Relaxed structures: amorphous SiO2/HfO2 with an oxide layer of 75% B and 25% Mg

Each slab has the added oxide between SiO2 below and HfO2 above. Learned potentials melted, quenched and relaxed it. DFT then relaxed only its middle, for up to 12 steps.

A slab (B6Hf24Mg2O107Si24), relaxed in r2SCAN:
163
Lattice="10.5 0 0 0 10.5 0 0 0 29" pbc="T T F"
O 2.996 5.014 5.315
O 5.366 3.873 5.716
O 5.246 6.572 5.656
Si 4.455 5.193 6.018
O 0.257 4.085 6.28
O 7.318 8.254 6.251
Si 1.819 4.564 6.383
O 7.016 1.911 6.455
O 10.146 8.079 6.605
Si 5.887 7.631 6.741
O 3.101 0.407 6.836
O 2.465 3.141 6.904
Si 5.922 2.995 6.976
O 1.563 6.036 7.046
O 4.772 8.794 6.994
Si 8.675 8.676 7.088
O 8.685 10.321 7.137
O 2.119 8.527 7.422
Si 8.118 1.306 7.489
Si 0.922 7.451 7.485
Si 3.167 1.871 7.584
O 9.255 2.443 7.6
Si 3.418 9.474 7.569
O 4.739 2.2 7.732
Si 10.026 3.853 7.733
O 4.248 5.209 7.676
O 6.521 4.073 8.067
O 9.201 5.213 8.133
O 6.17 6.789 8.114
O 8.483 7.932 8.514
Si 5.619 5.339 8.586
O 7.323 1.287 8.903
O 0.644 3.569 8.887
O 2.486 1.594 9.04
Si 9.276 6.598 9.032
O 0.328 7.123 8.979
O 3.622 9.763 9.172
Si 3.14 0.505 10.062
O 5.272 5.32 10.142
O 8.987 2.956 10.28
Si 7.821 1.828 10.36
Si 0.11 3.08 10.375
O 8.708 6.314 10.515
O 3.701 7.453 10.727
O 0.574 1.598 10.818
O 4.182 1.335 10.937
O 6.55 2.505 11.055
Si 4.971 6.63 11.097
O 6.374 7.445 11.095
O 2.135 10.191 11.146
O 8.343 0.564 11.21
O 0.625 4.011 11.595
Si 7.856 7.168 11.619
Mg 2.383 8.229 11.771
O 8.638 8.542 11.833
Si 5.284 2.009 11.914
Si 1.07 0.644 12.001
Si 8.813 10.042 12.357
O 4.827 6.057 12.633
O 10.399 10.25 12.618
O 4.76 3.31 12.701
O 9.245 4.71 12.719
B 10.497 4.191 12.815
O 5.711 0.841 12.908
O 1.891 1.394 13.129
O 7.732 6.404 13.078
O 1.619 7.758 13.386
Si 4.436 4.691 13.48
B 8.43 5.339 13.587
O 5.877 8.755 13.6
O 2.854 4.684 13.72
O 7.986 10.303 13.719
Si 6.346 10.271 13.926
O 0.496 3.851 14.027
B 2.598 1.3 14.315
B 2.054 7.467 14.618
O 3.28 0.185 14.657
Si 1.939 3.899 14.802
O 5.208 5.074 14.82
Hf 5.35 7.195 14.77
O 8.302 4.907 14.86
O 3.446 7.63 14.937
O 2.576 2.416 15.097
O 6.032 0.26 15.436
O 1.217 7.067 15.64
O 1.857 4.584 16.233
O 5.571 8.517 16.27
Hf 4.143 10.024 16.316
Si 7.909 5.28 16.374
O 6.698 6.365 16.395
Mg 7.242 9.772 16.816
Hf 0.766 5.926 17.229
O 9.189 5.916 17.168
O 7.532 3.991 17.3
O 2.394 10.449 17.376
O 4.637 1.079 17.621
O 9.009 9.114 17.647
O 7.327 1.02 17.819
O 4.885 4.522 17.995
O 3.872 7.898 17.998
Hf 6.081 2.647 18.138
O 10.493 3.93 18.09
Hf 5.525 6.615 18.127
O 10.445 1.337 18.179
O 0.977 7.838 18.215
Hf 0.573 9.792 18.155
O 6.474 8.442 18.616
B 0.429 2.692 18.724
O 2.046 5.715 18.884
O 1.934 2.62 19.043
O 7.285 6.168 19.145
Hf 3.251 0.878 19.174
Hf 8.765 4.567 19.188
Hf 3.393 4.332 19.346
Hf 8.503 7.989 19.326
Hf 8.631 1.05 19.355
Hf 2.658 7.69 19.447
B 6.182 9.491 19.471
O 7.434 2.85 19.577
O 4.579 2.586 19.733
O 2.081 9.733 19.68
O 9.75 6.299 19.808
O 4.915 9.908 19.78
O 9.969 2.74 19.905
O 4.396 6.209 19.869
O 9.893 9.742 19.86
O 7.359 9.919 20.002
O 3.429 1.006 21.479
O 8.68 1.006 21.468
O 3.43 4.484 21.478
O 8.681 4.483 21.47
O 3.442 7.994 21.474
O 8.693 7.994 21.465
O 0.71 0.997 21.675
O 5.958 0.996 21.674
O 0.71 4.49 21.675
O 5.959 4.49 21.674
O 0.721 7.993 21.665
O 5.969 7.994 21.662
Hf 4.842 2.744 21.965
Hf 10.093 2.742 21.958
Hf 4.854 6.242 21.956
Hf 10.106 6.241 21.952
Hf 4.853 9.744 21.958
Hf 10.106 9.743 21.95
Hf 7.443 7.992 23.05
Hf 2.184 0.994 23.066
Hf 7.437 0.995 23.057
Hf 2.185 4.489 23.065
Hf 7.437 4.489 23.058
Hf 2.191 7.992 23.059
O 3.48 2.745 23.447
O 8.73 2.744 23.438
O 3.488 6.242 23.429
O 8.738 6.242 23.42
O 3.487 9.745 23.43
O 8.739 9.746 23.419
O 1.036 2.742 23.488
O 6.288 2.744 23.487
O 1.047 6.246 23.483
O 6.298 6.247 23.478
O 1.046 9.739 23.481
O 6.299 9.741 23.48

A slab (B6Hf24Mg2O107Si24), relaxed in r2SCAN:
163
Lattice="10.5 0 0 0 10.5 0 0 0 29" pbc="T T F"
O 10.183 8.895 5.401
O 0.717 1.18 5.624
O 10.373 3.712 5.75
O 9.416 6.224 5.672
O 7.665 4.291 6.021
O 4.187 0.811 6.119
Si 0.645 10.102 6.096
O 5.076 3.48 6.164
Si 9.2 7.764 6.167
O 7.568 8.087 6.22
O 2.51 2.918 6.301
Si 9.216 4.729 6.325
O 2.205 9.547 6.252
Si 0.905 2.618 6.426
O 4.89 8.663 6.574
Si 3.995 2.358 6.693
O 5.842 6.102 6.731
Si 6.223 4.49 6.769
Si 3.746 9.859 6.792
Si 6.169 7.696 7.029
O 10.27 10.38 7.429
O 9.73 7.758 7.701
O 0.59 2.769 8.046
O 9.373 4.705 7.956
O 4.166 2.169 8.313
O 6.368 3.982 8.297
Si 9.988 9.17 8.443
O 3.679 10.112 8.412
O 6.127 0.39 8.594
O 6.428 7.874 8.653
Si 10.389 3.931 8.968
Si 4.596 0.791 9.075
O 3.89 6.132 9.119
O 0.977 9.071 9.063
O 8.571 9.499 9.12
O 1.174 5.04 9.255
Si 7.411 0.031 9.57
Si 5.259 7.012 9.626
O 8.11 1.48 9.814
Si 6.421 4.312 9.878
Si 2.551 5.515 9.992
O 6.231 5.871 10.21
O 10.091 3.227 10.34
O 5.337 3.4 10.628
O 4.413 0.778 10.669
O 7.763 3.939 10.683
Si 0.84 9.142 10.719
Si 8.671 2.633 10.777
O 4.696 7.965 10.82
O 2.978 4.258 10.95
O 6.939 9.873 10.968
O 2.376 6.7 11.081
O 0.048 0.018 11.241
O 10.389 7.935 11.243
O 2.364 9.188 11.201
Si 3.277 7.918 11.63
Si 4.264 3.77 11.771
O 8.968 2.01 12.222
Si 4.388 0.925 12.297
Si 9.704 0.59 12.493
O 3.986 2.45 12.629
Si 6.928 9.928 12.57
O 4.854 4.871 12.811
Si 10.397 7.406 12.817
O 5.869 0.597 12.911
O 3.335 0.016 13.033
O 0.538 5.985 13.038
O 8.463 10.218 13.099
O 3.512 7.894 13.23
O 8.841 7.355 13.339
O 6.538 8.549 13.292
O 0.756 8.603 13.544
O 0.14 0.827 13.787
B 5.665 5.019 13.902
O 6.586 6.009 13.897
Si 7.407 7.394 14.014
Hf 1.941 10.02 14.317
Mg 1.455 5.379 14.514
B 3.319 7.623 14.573
O 5.519 4.205 15.039
O 3.194 6.331 14.964
O 2.39 1.379 15.071
O 7.857 1.827 15.511
B 1.797 2.442 15.5
O 3.162 8.729 15.465
Hf 9.653 0.96 15.588
O 2.249 3.755 15.556
O 7.585 7.671 15.614
O 0.018 5.137 15.845
O 8.117 4.609 15.871
O 0.422 9.859 15.881
O 0.48 2.399 16.131
Mg 3.837 4.856 16.084
Hf 6.853 3.235 16.357
B 9.322 4.903 16.384
B 6.731 7.609 16.672
O 5.51 8.142 16.661
O 5.304 0.262 17.397
O 9.422 0.418 17.546
Hf 1.02 4.097 17.531
O 2.401 5.594 17.45
O 2.374 0.206 17.635
Hf 4.038 9.209 17.601
O 5.139 4.282 17.707
O 9.45 4.732 17.776
O 7.139 6.874 17.814
Hf 0.549 9.487 17.842
O 2.82 3.245 18.16
O 7.398 2.387 18.282
O 2.142 8.292 18.27
O 9.879 7.943 18.405
B 4.118 3.675 18.689
O 0.474 2.555 18.906
O 4.438 7.45 18.939
Hf 5.808 5.967 19.035
Hf 5.903 1.023 19.074
Hf 2.403 1.415 19.143
Hf 9.292 6.263 19.098
Hf 2.538 6.575 19.108
Hf 9.181 1.477 19.15
O 4.518 2.5 19.364
O 0.679 5.443 19.492
O 0.573 0.069 19.61
O 3.997 4.921 19.605
O 4.097 10.356 19.601
O 7.645 0.119 19.665
O 7.575 5.248 19.692
O 2.353 6.369 21.249
O 5.857 6.366 21.247
O 9.365 6.372 21.25
O 2.354 1.12 21.25
O 5.854 1.117 21.251
O 9.36 1.122 21.252
O 2.351 3.842 21.447
O 5.853 3.839 21.444
O 9.354 3.842 21.444
O 5.854 9.089 21.444
O 9.356 9.092 21.449
O 2.355 9.092 21.45
Hf 0.603 4.959 21.733
Hf 4.102 4.954 21.729
Hf 7.603 4.954 21.731
Hf 0.605 10.207 21.737
Hf 4.104 10.206 21.735
Hf 7.604 10.204 21.736
Hf 2.35 2.369 22.836
Hf 5.851 2.368 22.835
Hf 9.354 2.371 22.836
Hf 2.355 7.618 22.836
Hf 5.854 7.616 22.834
Hf 9.357 7.62 22.838
O 0.604 1.077 23.209
O 4.102 1.072 23.209
O 7.6 1.073 23.207
O 0.604 6.325 23.209
O 4.105 6.321 23.203
O 7.605 6.323 23.203
O 0.6 3.52 23.262
O 4.103 3.514 23.257
O 7.602 3.515 23.258
O 0.606 8.768 23.266
O 4.106 8.762 23.261
O 7.603 8.764 23.262

A slab (B6Hf24Mg2O107Si24), relaxed in r2SCAN:
163
Lattice="10.5 0 0 0 10.5 0 0 0 28" pbc="T T F"
O 1.71 0.561 5.039
O 2.025 3.406 5.167
O 2.77 6.049 5.429
O 9.518 6.581 5.419
O 8.828 3.955 5.478
O 4.935 7.755 5.542
O 2.35 8.626 5.547
O 10.242 9.147 5.513
Si 1.447 2 5.76
O 10.325 1.927 5.883
Si 1.227 9.735 5.882
O 7.623 1.511 5.988
Si 3.375 7.465 5.997
Si 2.111 4.739 6.143
O 7.717 8.217 6.094
Si 9.323 7.994 6.201
Si 8.882 2.516 6.255
Si 9.522 5.212 6.262
Si 6.15 8.318 6.514
O 0.576 4.932 6.641
O 5.924 9.937 6.606
Si 6.875 0.625 7.154
O 2.175 1.933 7.217
O 3.033 4.495 7.438
O 1.116 10.161 7.472
O 8.635 5.38 7.629
O 3.365 7.484 7.623
O 9.944 7.774 7.707
O 8.842 2.826 7.853
O 5.944 7.46 7.894
O 8.086 10.448 7.999
O 5.98 1.523 8.146
Si 1.67 0.915 8.37
Si 8.258 4.146 8.604
Si 4.543 7.228 8.712
O 6.67 3.954 8.828
O 0.148 1.266 8.929
Si 3.338 4.481 9.032
Si 9.226 0.455 9.13
Si 5.732 2.691 9.231
O 4.192 3.13 9.287
O 4.293 5.758 9.333
Si 10.175 8.143 9.251
O 2.547 0.22 9.544
O 1.209 8.358 9.753
O 9.489 9.503 9.761
O 8.977 4.173 10.02
O 9.356 6.932 9.96
O 4.774 8.216 9.992
O 2.077 4.487 10.063
O 8.503 1.364 10.234
Si 1.904 9.581 10.602
O 6.119 2.234 10.74
Si 7.528 1.784 11.4
O 1.446 2.352 11.415
Si 8.624 7.141 11.369
Si 1.554 3.941 11.526
Si 9.025 4.288 11.615
O 7.292 7.914 11.636
Si 4.549 8.607 11.556
O 2.977 8.895 11.571
O 0.969 10.374 11.635
O 0.074 4.485 11.972
O 8.198 5.628 12.04
O 5.246 9.896 12.222
O 8.169 3.042 12.263
O 9.856 7.601 12.313
O 7.257 0.611 12.451
Si 1.292 1.19 12.562
O 4.859 7.365 12.599
O 2.536 4.355 12.729
B 5.957 0.329 12.911
Mg 6.762 6.759 13.123
O 10.344 1.444 13.321
O 2.488 1.191 13.581
B 4.358 6.617 13.677
O 3.063 6.337 13.804
Si 9.704 8.137 13.792
O 9.722 9.717 13.845
B 2.598 5.027 13.938
B 9.571 0.565 13.986
O 5.569 1.074 13.975
O 8.268 7.498 14.436
O 5.385 6.128 14.456
O 0.497 7.627 14.588
Mg 3.87 1.866 14.721
O 8.658 0.957 14.913
Hf 7.108 2.415 14.965
O 2.357 4.458 15.126
O 5.324 3.362 15.197
O 8.153 4.028 15.341
B 0.968 8.534 15.488
O 2.173 9.102 15.495
B 7.695 7.751 15.698
O 7.51 8.978 16.191
Hf 5.23 5.047 16.371
O 7.314 6.674 16.492
O 0.049 8.976 16.51
O 3.239 1.25 16.587
O 7.186 1.453 16.729
O 3.608 6.419 16.748
O 0.123 3.827 16.768
O 0.065 0.989 16.89
O 0.094 6.28 16.889
Hf 8.903 4.949 17.032
Hf 1.788 10.413 17.01
Hf 8.759 10.496 16.969
Hf 1.88 5.001 17.107
O 3.884 4.001 17.382
O 6.697 4.266 17.525
O 5.314 8.83 18.133
Hf 3.497 2.304 18.322
Hf 0.095 2.497 18.313
Hf 3.727 7.623 18.335
Hf 0.052 7.677 18.304
O 1.989 8.841 18.27
Hf 7.106 2.535 18.43
Hf 6.995 7.798 18.359
O 8.807 8.944 18.385
O 1.804 3.567 18.568
O 8.9 3.624 18.554
O 8.739 1.111 18.744
O 8.799 6.38 18.749
O 1.838 1.053 18.81
O 5.328 1.579 18.817
O 1.842 6.336 18.788
O 5.426 6.378 18.792
O 0.08 7.541 20.448
O 0.074 2.295 20.452
O 3.581 2.291 20.458
O 7.081 2.299 20.463
O 3.589 7.54 20.453
O 7.096 7.546 20.457
O 0.085 5.013 20.65
O 0.082 10.267 20.642
O 3.588 10.264 20.645
O 3.586 5.012 20.654
O 7.085 5.019 20.66
O 7.086 10.268 20.653
Hf 1.833 0.88 20.931
Hf 5.336 0.883 20.944
Hf 8.834 0.887 20.937
Hf 1.835 6.126 20.935
Hf 5.336 6.131 20.942
Hf 8.838 6.134 20.939
Hf 0.081 3.542 22.042
Hf 3.581 3.542 22.046
Hf 7.083 3.548 22.05
Hf 0.086 8.795 22.032
Hf 3.587 8.794 22.036
Hf 7.091 8.796 22.042
O 1.826 2.246 22.407
O 5.329 2.249 22.419
O 8.834 2.253 22.415
O 1.835 7.498 22.401
O 5.341 7.499 22.412
O 8.845 7.503 22.414
O 1.833 4.689 22.469
O 5.33 4.692 22.474
O 8.835 4.697 22.471
O 1.837 9.94 22.456
O 5.336 9.94 22.466
O 8.839 9.946 22.464

A slab (B6Hf24Mg2O107Si24), relaxed in r2SCAN:
163
Lattice="10.5 0 0 0 10.5 0 0 0 29" pbc="T T F"
O 8.546 9.016 5.419
O 9.991 1.163 5.616
O 8.214 6.169 5.649
O 1.482 3.083 6.044
O 9.409 3.753 6.061
O 6.736 4.058 6.245
Si 7.879 7.685 6.182
Si 9.007 10.452 6.17
O 2.165 5.665 6.328
O 6.249 7.796 6.338
O 7.59 0.715 6.387
Si 10.462 2.546 6.405
Si 8.198 4.75 6.492
O 3.49 7.952 6.631
O 4.088 3.887 6.665
Si 2.477 4.132 6.812
O 5.176 10.099 6.854
Si 4.969 8.501 7.076
Si 2.273 7.023 7.226
Si 5.566 3.624 7.293
O 0.841 7.789 7.275
Si 6.334 0.602 7.406
O 9.816 9.944 7.496
O 5.664 2.043 7.606
O 8.616 7.689 7.62
O 10.492 2.224 7.988
Si 10.016 8.405 7.996
O 8.33 4.993 8.108
O 2.137 4.033 8.397
O 5.89 4.426 8.692
O 4.992 8.235 8.665
O 6.987 0.029 8.771
O 2.608 6.528 8.751
O 2.584 8.956 9.3
Si 7.31 4.896 9.372
Si 1.891 5.246 9.433
Si 10.417 1.645 9.49
O 10.456 8.503 9.578
O 0.943 0.422 9.738
O 0.246 5.301 9.671
O 8.913 1.273 9.899
Si 3.995 8.397 9.917
Si 1.231 9.389 10.084
Si 7.526 0.519 10.197
O 7.156 6.285 10.203
O 7.977 3.877 10.455
O 0.43 2.731 10.556
O 3.99 7.018 10.792
Si 0.487 4.278 10.963
O 2.095 4.734 10.994
O 7.747 9.639 10.963
O 6.473 1.414 11.053
O 4.234 9.534 11.119
O 1.661 9.185 11.675
Si 7.379 6.651 11.789
Si 8.379 4.023 12.047
O 8.697 7.566 12.033
O 9.961 4.425 12.187
Si 4.503 6.854 12.341
Si 8.578 9.171 12.255
Si 3.175 9.32 12.348
O 6.043 7.353 12.355
O 9.858 10.132 12.405
Si 6.473 1.982 12.584
O 7.545 5.27 12.616
O 7.952 2.646 12.762
O 5.235 2.952 12.85
O 4.364 5.385 12.903
O 3.615 7.979 13.155
O 2.891 0.014 13.408
Hf 0.778 0.265 13.643
O 6.255 0.742 13.649
O 7.7 9.346 13.587
O 2.865 3.322 13.691
Si 4.351 4.014 13.781
O 0.892 2.147 14.132
B 7.18 10.372 14.29
B 1.714 3.203 14.414
Mg 4.365 0.612 14.635
O 2.79 6.152 15.2
O 0.15 9.97 15.205
O 4.851 4.091 15.27
O 1.36 4.115 15.398
O 9.045 5.045 15.394
O 7.381 3.281 15.509
B 1.686 5.516 15.451
O 9.061 7.467 15.52
O 4.764 9.467 15.544
O 7.549 0.033 15.563
B 9.625 6.268 15.585
O 0.538 6.266 15.901
Mg 3.714 7.795 15.919
B 8.039 4.325 16.015
O 4.885 1.518 16.208
Hf 9.118 9.323 16.417
Hf 5.778 3.204 16.864
Hf 5.82 10.255 17.062
O 7.639 4.663 17.311
O 2.372 8.164 17.42
O 7.314 8.82 17.432
O 1.914 1.767 17.531
O 4.923 7.68 17.526
O 6.817 1.519 17.735
O 2.254 5.024 17.816
O 5.136 5.221 17.827
Hf 0.919 3.41 17.962
Hf 0.976 6.813 17.997
O 9.876 8.025 18.035
O 9.281 10.474 18.07
B 5.029 6.534 18.224
O 10.265 5.239 18.493
O 4.432 10.26 18.556
O 9.647 2.835 18.654
O 4.442 2.919 18.69
Hf 3.114 1.313 19.028
Hf 8.245 1.399 19.088
Hf 8.437 4.775 19.145
Hf 3.392 8.496 19.127
Hf 3.634 4.686 19.22
Hf 8.266 8.492 19.16
O 4.517 6.633 19.527
O 7.576 6.637 19.586
O 2.015 3.197 19.668
O 7.301 3.218 19.73
O 1.925 6.932 19.708
O 2.162 10.11 19.687
O 7.274 10.161 19.754
O 3.256 1.422 21.31
O 8.508 1.424 21.319
O 3.255 4.926 21.312
O 8.505 4.927 21.319
O 3.257 8.424 21.31
O 8.508 8.423 21.317
O 0.729 1.429 21.51
O 5.981 1.431 21.509
O 0.727 4.929 21.507
O 5.98 4.93 21.51
O 0.73 8.428 21.509
O 5.981 8.43 21.511
Hf 1.843 3.18 21.794
Hf 7.095 3.18 21.802
Hf 1.844 6.679 21.795
Hf 7.095 6.679 21.803
Hf 1.845 10.178 21.795
Hf 7.096 10.18 21.802
Hf 4.508 1.428 22.895
Hf 9.76 1.428 22.902
Hf 4.508 4.928 22.896
Hf 9.76 4.928 22.901
Hf 4.508 8.429 22.897
Hf 9.76 8.428 22.901
O 0.406 3.18 23.323
O 3.213 3.177 23.265
O 5.654 3.179 23.323
O 8.464 3.18 23.274
O 0.408 6.678 23.321
O 3.215 6.68 23.267
O 5.655 6.678 23.324
O 8.465 6.68 23.277
O 0.407 10.18 23.322
O 3.215 10.176 23.268
O 5.654 10.181 23.323
O 8.466 10.176 23.276

A slab (B6Hf24Mg2O107Si24), relaxed in r2SCAN:
163
Lattice="10.5 0 0 0 10.5 0 0 0 29" pbc="T T F"
O 1.194 2.421 5.413
O 9.444 0.815 5.773
O 3.773 2.955 5.839
O 1.853 4.984 5.796
O 1.628 7.661 5.891
O 5.391 8.342 6.047
Si 2.246 3.444 6.131
O 3.962 6.274 6.117
O 7.312 9.922 6.072
O 5.031 0.62 6.187
Si 0.433 1.247 6.235
O 1.341 10.381 6.192
O 9.752 8.802 6.362
Si 2.404 6.354 6.486
O 6.418 5.698 6.618
Si 0.856 8.887 6.63
Si 8.786 10.09 6.625
Si 4.861 2.137 6.746
Si 5.823 9.786 6.661
O 6.269 3.005 6.758
Si 5.295 6.881 6.761
Si 6.443 4.4 7.61
O 0.125 1.775 7.739
O 2.088 3.343 7.73
O 2.34 6.485 8.115
O 1.108 8.76 8.227
O 8.699 10.322 8.24
O 4.353 1.982 8.297
O 5.719 9.681 8.29
O 5.27 7.155 8.363
O 5.158 4.375 8.606
O 7.704 4.504 8.641
Si 0.986 2.712 8.719
Si 1.553 7.498 9.129
Si 5.941 8.342 9.218
Si 4.516 3.146 9.432
O 0.121 3.906 9.366
O 7.507 8.34 9.591
Si 8.221 9.827 9.679
O 0.379 6.582 9.775
O 1.542 1.702 9.863
O 7.152 0.397 10.226
O 3.287 3.84 10.232
Si 7.817 4.428 10.278
O 2.497 7.984 10.338
Si 0.172 5.121 10.432
O 5.025 8.671 10.505
O 5.391 2.427 10.576
O 7.937 2.843 10.65
O 9.448 9.702 10.679
Si 6.792 1.759 10.996
O 9.158 5.109 11.028
O 6.734 5.263 11.094
Si 3.562 8.879 11.167
O 2.987 10.411 11.206
Si 1.865 1.085 11.333
O 1.28 4.786 11.575
Si 2.642 3.886 11.714
O 0.545 0.604 12.126
O 2.416 2.357 12.201
Si 9.996 9.854 12.196
O 6.626 1.287 12.53
O 0.211 8.533 12.63
O 3.81 8.356 12.684
O 3.565 4.597 12.851
Hf 7.455 5.555 13.005
O 7.072 3.657 13.235
O 8.73 10.296 13.198
O 5.968 6.799 13.269
O 6.242 9.348 13.366
Si 7.164 0.133 13.493
Si 5.165 8.147 13.599
O 9.417 5.978 13.993
Mg 0.396 7.308 13.975
Si 3.508 4.419 14.448
O 1.912 4.086 14.815
O 6.923 0.869 14.996
Hf 6.789 3.147 15.088
O 4.663 3.448 15.096
O 7.188 5.17 15.125
O 4.645 8.257 15.116
O 3.788 5.695 15.414
O 10.216 8.601 15.466
O 8.884 3.223 15.569
O 1.783 7.696 15.62
Hf 9.062 5.176 15.773
B 8.923 8.953 15.855
O 8.02 7.981 15.954
O 8.693 10.277 16.115
B 1.663 4.143 16.175
B 0.856 8.465 16.244
B 7.328 0.35 16.384
Mg 9.569 1.623 16.428
Hf 3.649 7.481 16.6
O 0.636 4.872 16.731
O 2.648 3.496 16.935
O 6.361 9.874 16.965
O 6.278 3.6 17.139
O 7.588 1.478 17.213
Hf 4.531 4.601 17.163
O 5.384 6.496 17.338
O 8.105 5.895 17.437
O 0.692 1.86 17.53
O 0.959 8.991 17.48
B 5.077 10.127 17.511
Hf 6.997 7.65 17.704
O 4.292 9.054 17.699
O 4.697 0.905 17.886
O 2.936 5.903 17.908
Hf 2.854 2.037 18.412
O 8.51 9.02 18.563
Hf 6.292 2.264 18.733
O 4.453 3.247 18.81
Hf 1.25 5.492 18.94
O 10.043 6.732 18.942
O 9.966 4.045 19.109
B 8.402 10.252 19.151
Hf 8.459 5.391 19.309
Hf 0.169 8.636 19.265
O 9.669 0.258 19.433
Hf 0.072 2.12 19.38
O 7.278 0.427 19.566
O 1.886 0.747 19.582
O 1.871 3.533 19.577
O 7.276 7.031 19.603
O 7.348 3.706 19.651
O 1.74 7.375 19.704
O 0.626 2.033 21.31
O 5.876 2.032 21.312
O 0.625 5.535 21.309
O 5.875 5.535 21.311
O 0.625 9.035 21.309
O 5.875 9.032 21.309
O 3.154 2.026 21.507
O 8.403 2.027 21.507
O 3.153 5.525 21.506
O 8.404 5.525 21.508
O 3.153 9.026 21.506
O 8.403 9.026 21.506
Hf 2.04 0.276 21.795
Hf 7.29 0.275 21.794
Hf 2.041 3.776 21.794
Hf 7.291 3.777 21.796
Hf 2.041 7.276 21.793
Hf 7.291 7.276 21.795
Hf 4.626 2.025 22.896
Hf 9.877 2.026 22.896
Hf 4.626 5.525 22.895
Hf 9.877 5.526 22.894
Hf 4.627 9.024 22.894
Hf 9.877 9.026 22.895
O 0.672 0.281 23.268
O 3.481 0.275 23.32
O 5.922 0.278 23.267
O 8.731 0.276 23.319
O 0.672 3.781 23.265
O 3.48 3.775 23.321
O 5.921 3.78 23.267
O 8.731 3.776 23.323
O 0.672 7.281 23.265
O 3.481 7.274 23.319
O 5.922 7.28 23.268
O 8.732 7.276 23.32

A slab (B6Hf24Mg2O107Si24), relaxed in r2SCAN:
163
Lattice="10.5 0 0 0 10.5 0 0 0 29" pbc="T T F"
O 4.05 3.231 5.476
O 6.595 4.036 5.548
O 1.349 4.02 5.728
O 7.47 6.649 5.739
O 6.12 1.372 5.885
O 5.039 7.69 5.894
O 3.249 5.728 5.958
Si 5.555 2.891 6.06
O 9.084 4.483 6.147
O 6.96 9.418 6.095
Si 2.902 4.169 6.208
Si 7.578 5.099 6.312
Si 6.583 7.89 6.375
O 8.576 0.774 6.567
Si 0.034 3.964 6.713
Si 3.808 7.034 6.722
Si 7.029 0.372 6.821
O 2.605 8.134 6.832
O 0.008 2.388 7.1
O 0.534 10.145 7.064
Si 9.966 0.881 7.377
O 5.448 2.96 7.667
Si 1.488 8.949 7.718
O 2.979 3.756 7.799
O 6.995 5.216 7.848
O 0.316 5.029 7.904
O 6.71 7.757 7.999
O 4.504 6.445 8.096
O 0.514 7.755 8.274
O 6.599 0.377 8.446
Si 4.164 3.02 8.624
Si 6.077 6.374 8.566
O 2.411 9.719 8.804
O 9.461 0.794 8.906
Si 0.559 6.25 8.915
O 3.743 1.508 9.032
O 1.256 1.548 9.646
Si 2.574 0.611 9.659
O 9.673 6.418 9.787
O 1.861 6.089 9.885
Si 7.039 10.072 9.886
O 4.502 3.9 9.965
O 8.139 8.805 9.979
O 6.048 6.331 10.128
Si 10.276 1.269 10.238
O 6.97 3.261 10.458
O 5.682 9.421 10.579
O 9.491 2.57 10.737
Si 8.99 7.584 10.704
O 7.571 0.728 10.854
O 3.567 7.901 10.864
Si 2.836 6.503 11.068
O 2.896 0.298 11.186
Si 5.574 3.617 11.168
Si 7.972 2.263 11.297
O 10.385 0.236 11.469
O 10.174 8.184 11.599
Si 6.505 6.346 11.657
O 8.034 6.742 11.737
Si 4.794 8.671 11.697
O 5.045 2.413 12.081
O 5.906 4.928 12.188
O 3.176 5.63 12.277
O 5.603 7.445 12.458
Si 10.482 9.483 12.514
Si 2.77 10.357 12.735
O 7.871 2.463 12.831
O 1.549 9.32 12.914
O 4.173 9.535 12.902
B 5.079 2.462 13.465
O 2.579 1.091 13.733
O 9.781 4.32 13.822
Mg 4.508 5.626 13.788
O 9.562 9.656 13.81
O 4.471 3.547 14.036
Mg 9.207 2.545 14.145
O 5.69 1.462 14.155
O 0.576 6.341 14.371
B 10.485 5.125 14.54
O 0.439 1.424 14.827
B 1.817 1.654 14.773
O 3.427 6.83 15.072
O 8.166 1.351 15.415
Si 6.528 1.217 15.536
O 2.478 2.422 15.654
Hf 9.843 10.351 15.683
O 5.525 5.097 15.785
O 0.389 4.685 15.922
Hf 4.056 3.615 16.03
Hf 1.474 6.571 16.142
B 4.035 7.454 16.122
O 0.747 8.801 16.065
O 6.14 10.298 16.159
O 5.327 7.738 16.313
O 5.797 2.375 16.495
O 2.685 4.872 16.913
B 10.185 4.33 17.02
O 8.817 4.393 17.041
O 8.511 9.789 17.143
O 3.069 7.69 17.203
Hf 6.705 5.462 17.307
O 3.023 0.124 17.449
O 7.851 7.163 17.37
Hf 6.628 8.878 17.433
O 0.194 0.483 17.592
O 0.286 6.708 17.79
Hf 1.539 9.417 17.821
B 5.721 2.636 18.019
O 4.389 3.374 18.043
O 0.271 3.808 18.192
O 6.772 3.621 18.31
O 5.489 6.194 18.621
Hf 2.497 3.834 18.716
O 5.674 1.46 18.757
O 5.183 9.045 18.832
Hf 9.262 7.307 18.928
Hf 9.233 0.003 18.95
Hf 8.748 3.66 19.006
Hf 4.079 0.354 19.059
Hf 3.987 7.304 19.102
O 0.012 8.962 19.218
O 7.91 8.94 19.423
O 8.392 1.802 19.461
O 2.663 1.958 19.532
O 8.252 5.548 19.494
O 2.72 5.609 19.536
O 2.719 8.991 19.537
O 3.965 0.226 21.166
O 9.214 0.226 21.159
O 3.962 3.722 21.167
O 9.212 3.723 21.161
O 3.96 7.22 21.16
O 9.21 7.221 21.155
O 1.429 7.223 21.349
O 6.68 7.222 21.349
O 1.435 0.225 21.36
O 6.682 0.221 21.357
O 1.432 3.723 21.36
O 6.681 3.72 21.359
Hf 7.798 1.972 21.644
Hf 2.546 5.474 21.644
Hf 7.796 5.472 21.638
Hf 2.546 8.972 21.642
Hf 7.796 8.971 21.636
Hf 2.549 1.975 21.651
Hf 10.46 0.221 22.747
Hf 10.457 3.723 22.749
Hf 5.209 7.22 22.744
Hf 10.457 7.222 22.741
Hf 5.211 0.219 22.751
Hf 5.21 3.721 22.752
O 3.912 1.975 23.13
O 9.161 1.974 23.121
O 3.91 5.475 23.122
O 9.159 5.477 23.117
O 3.912 8.97 23.116
O 9.161 8.973 23.112
O 1.103 1.973 23.174
O 6.355 1.969 23.17
O 1.102 5.475 23.168
O 6.354 5.473 23.166
O 1.104 8.969 23.166
O 6.356 8.968 23.166
